Relaxed point defects in Ba3PtO4 (C2/m)

Each is one defect in a periodic cell, named by the atoms that it adds and removes. Nearby atoms may have rearranged, and its site needn't be the most stable one. Unless it was free, the lattice is the bulk crystal's, which may come from another functional.

O in place of one Pt atom (Ba24O33Pt7, charge -3, atomic moments summing to 0.8 μB), loosely relaxed in r2SCAN:
64
Lattice="-9.389 -4.0128 3.8813 9.4186 -4.0128 4.0178 0.0296 8.0255 7.8991" pbc="T T T"
O 0.02 0.061 1.913
O -2.275 -1.958 3.766
Ba 0.158 -1.97 3.915
O 2.692 -1.899 3.92
Ba 0.022 1.931 3.907
O 6.738 -2.093 3.977
Pt 4.714 -1.999 3.966
Ba -6.556 -0.176 5.613
Ba -6.509 -3.888 5.724
Ba -2.881 -0.158 5.692
Ba -2.818 -3.88 5.779
Ba 2.775 -4.07 5.917
O 0.016 -3.946 5.87
O -4.687 -2.046 5.884
O 0.101 -0.009 5.929
O 0.013 4.02 5.905
Ba 6.632 -4.082 5.981
Ba 2.831 -0.023 5.958
Ba 6.723 -0.006 6.082
O 2.318 -6.017 7.706
O 4.689 -3.938 7.708
O -4.882 0.017 7.664
Ba -0.123 -5.985 7.86
O -6.751 -2.087 7.933
Ba 0.008 -2.026 7.851
O 2.649 -1.968 7.871
Pt 4.731 -1.977 7.866
O 6.806 -2.032 7.911
O -2.611 1.931 7.86
O 2.653 1.916 7.92
Pt -4.678 2.014 7.881
Ba 0.007 1.95 7.866
Pt 4.73 1.989 7.923
O -6.746 2.081 7.864
O 6.806 2.067 7.935
Ba 0.025 6.095 7.89
Pt -4.674 -2.002 8.002
O -2.6 -1.944 7.967
O -4.384 -4.019 8.055
O -4.455 4.031 8.098
O 4.905 0.025 8.272
Ba -6.684 0.02 9.693
Ba 2.752 4.03 9.739
Ba -2.751 0.025 9.794
O 0.088 3.927 9.831
O 0.02 -4.018 9.89
O 0.049 0.009 9.856
Ba 2.824 -0.048 9.929
Ba 6.625 4.038 9.853
Ba -6.548 4.105 9.909
Ba 6.756 -0.048 10.035
Ba -2.668 4.102 9.989
O -4.864 -0.056 11.511
O 4.499 4.017 11.63
O -6.735 2.025 11.739
O -4.618 3.933 11.737
Ba 0.058 -1.989 11.809
Pt -4.658 1.97 11.754
O -2.576 1.963 11.796
O 2.68 1.951 11.809
Pt 4.745 2.014 11.831
O 6.812 2.077 11.838
Ba 0.05 2.006 11.863
O -0.037 -0.066 13.79

Ba in place of one O atom (Ba25O31Pt8, charge +2), loosely relaxed in r2SCAN:
64
Lattice="-9.389 -4.0128 3.8813 9.4186 -4.0128 4.0178 0.0296 8.0255 7.8991" pbc="T T T"
O 0.187 -0.034 1.903
Ba 3.119 -0.579 2.115
O -4.6 -3.974 3.926
Ba 0.132 -1.958 3.935
O 6.798 -2.134 3.996
Pt -5.126 -1.996 3.995
O -2.347 -1.938 3.953
Pt 4.789 -2.078 4.127
O 2.733 -2.023 4.172
Ba -0.203 1.952 4.429
Ba -7.823 -2.032 5.69
O -0.003 -4.023 5.807
Ba 2.754 -4.02 5.822
Ba -2.725 -3.857 5.797
Ba -2.852 -0.104 5.823
Ba 6.719 -4.096 6.011
O -0.005 0.003 6.001
Ba 2.858 0.043 5.971
Ba 6.816 -0.02 6.011
O -0.024 4.011 5.958
Ba -0.302 -6.045 7.28
O 4.655 -4.028 7.673
O -4.858 -0.01 7.712
Ba 0.015 -1.956 7.828
Pt 4.718 -1.977 7.827
O 2.649 -1.853 7.794
O -6.769 -2.117 7.915
O 6.759 -2.081 7.94
Pt -4.677 -2.039 7.898
O -2.623 -1.967 7.881
O 2.687 1.949 7.917
Pt -4.617 2.03 7.946
O -2.582 1.955 7.88
Pt 4.766 1.993 7.878
O 6.821 2.045 7.884
Ba 0.03 6.036 7.879
O -4.348 -4.057 7.984
Ba 0.014 1.97 7.975
O -6.703 2.154 7.951
O 5.017 0.002 8.091
O -4.444 4.022 8.17
Ba -6.68 -0.014 9.726
Ba 2.771 3.925 9.739
O 0.211 -3.979 9.795
Ba -2.731 -0.018 9.771
Ba -6.596 3.996 9.819
O 0.12 3.995 9.834
Ba 6.566 3.952 9.805
Ba 2.955 -3.335 9.867
O 0.12 -0.025 9.854
Ba 2.876 0.123 9.907
Ba -2.625 4.119 9.99
Ba 6.694 0.029 10.064
O -4.804 -0.01 11.511
O 4.552 3.99 11.625
O -6.727 1.993 11.731
Ba 0.035 2.001 11.672
Ba 0.03 -1.963 11.832
Pt -4.658 1.997 11.752
O -2.596 1.985 11.826
O 2.676 1.951 11.87
Pt 4.751 2.013 11.917
O 6.81 2.084 11.895
O 0.011 -0.044 13.721

Pt in place of one O atom (Ba24O31Pt9, charge -2), loosely relaxed in r2SCAN:
64
Lattice="-9.389 -4.0128 3.8813 9.4186 -4.0128 4.0178 0.0296 8.0255 7.8991" pbc="T T T"
O -0.018 0.045 1.912
Ba -0.014 -1.984 3.942
O 2.639 -1.947 3.941
O -2.561 -1.754 3.881
Pt -4.673 -1.665 3.881
Pt 4.714 -1.994 3.961
O 6.788 -2.045 3.991
Ba -0.018 2.011 3.952
Pt -4.605 -4.041 4.267
O 4.871 0.01 4.326
Ba 2.686 -3.996 5.713
Ba -6.641 0.089 5.651
Ba -2.771 0.051 5.816
O 0.026 -3.957 5.881
Ba 6.617 -3.962 5.897
O 0.029 0.022 5.907
O 0.023 3.976 5.911
Ba -6.741 -4.001 6.044
Ba 2.797 0.017 5.994
Ba -2.587 -4.013 6.165
Ba 6.69 0.011 6.152
Ba -2.587 4.012 6.214
O 4.476 -3.638 7.332
O -4.837 0.01 7.487
O -6.757 -2.051 7.814
Pt -4.679 -2 7.825
O -2.602 -1.945 7.845
Ba 0.046 -6.023 7.898
O 2.627 -5.842 7.852
Ba 0.043 -1.957 7.904
O -2.587 1.939 7.928
Ba 0.061 1.946 7.929
Pt -4.663 2.005 7.891
O -6.736 2.076 7.872
Ba 0.06 6.03 7.929
O 6.798 -1.983 7.95
O 2.631 -1.778 7.966
Pt 4.715 -1.823 7.959
O 2.647 1.796 7.979
Pt 4.733 1.842 7.961
O 6.819 1.996 7.964
O -4.51 4.007 8.274
O 4.998 0.009 8.689
Ba -6.713 0.005 9.581
Ba 2.803 3.933 9.696
Ba -2.747 -0.056 9.768
O 0.019 -3.987 9.864
O 0.048 -0.023 9.889
Ba -6.591 4.013 9.933
O 0.093 3.988 9.889
Ba 6.666 3.963 9.868
Ba 2.823 0.002 10.042
Ba -2.61 3.997 10
O -4.878 -0.398 11.106
O 4.599 4.007 11.553
O -6.754 1.797 11.734
Ba 0.035 -1.975 11.844
Pt -4.635 1.615 11.771
O -2.519 1.727 11.79
Ba 0.037 1.948 11.86
O 2.689 1.935 11.909
Pt 4.759 1.998 11.928
O 6.832 2.058 11.964
O 0.05 -0.022 13.857

Pt in place of one O atom (Ba24O31Pt9, charge -1, atomic moments summing to 0.9 μB), loosely relaxed in r2SCAN:
64
Lattice="-9.389 -4.0128 3.8813 9.4186 -4.0128 4.0178 0.0296 8.0255 7.8991" pbc="T T T"
O -0.074 0.045 1.907
Ba 2.514 -0.004 2.255
O -2.58 -1.782 3.827
Pt -4.671 -1.748 3.784
Ba -0.028 -2.013 3.959
O 2.639 -1.957 3.958
Pt 4.715 -1.991 3.961
O 6.79 -2.048 3.99
Ba -0.031 2.022 3.98
O 4.87 0.001 4.376
Pt -4.611 -4.015 4.504
Ba 2.702 -3.996 5.713
Ba -6.647 0.043 5.675
Ba -2.772 0.016 5.816
O 0.063 -3.959 5.874
Ba 6.632 -3.956 5.865
O 0.017 0.015 5.907
O 0.018 3.987 5.913
Ba 2.794 0.006 6.026
Ba -2.502 -4.023 6.248
Ba 6.712 0.003 6.18
Ba -2.622 4.011 6.168
O 4.489 -3.741 7.438
O -4.824 -0.005 7.497
O 2.648 -5.879 7.806
O -6.752 -2.055 7.84
Pt -4.675 -2.02 7.841
Ba 0.066 -6.049 7.901
O -2.597 -1.956 7.861
Ba 0.073 -1.942 7.926
O -2.589 1.941 7.907
Pt 4.738 1.898 7.949
Pt -4.663 1.999 7.879
Ba 0.052 1.953 7.927
O -6.733 2.059 7.859
Ba 0.042 6.03 7.903
O 6.8 -2.016 7.962
Pt 4.728 -1.881 7.955
O 2.653 -1.828 7.97
O 2.659 1.842 7.965
O 6.816 2.028 7.953
O -4.516 4.009 8.25
O 4.994 0.01 8.523
Ba -6.702 -0.009 9.598
Ba 2.778 3.968 9.695
Ba -2.739 -0.059 9.753
Ba 6.667 3.989 9.843
O 0.035 -3.994 9.86
O 0.053 -0.018 9.882
Ba -6.585 4.008 9.931
O 0.062 4.003 9.87
Ba 2.839 0.003 10.02
Ba -2.644 3.999 10.018
O -4.872 -0.27 11.246
O 4.605 4.014 11.518
Pt -4.636 1.735 11.703
O -2.537 1.777 11.739
O -6.738 1.857 11.703
Ba 0.05 -1.973 11.85
Ba 0.053 1.952 11.841
O 2.688 1.947 11.883
Pt 4.757 2.006 11.898
O 6.827 2.061 11.927
O 0.048 -0.007 13.839
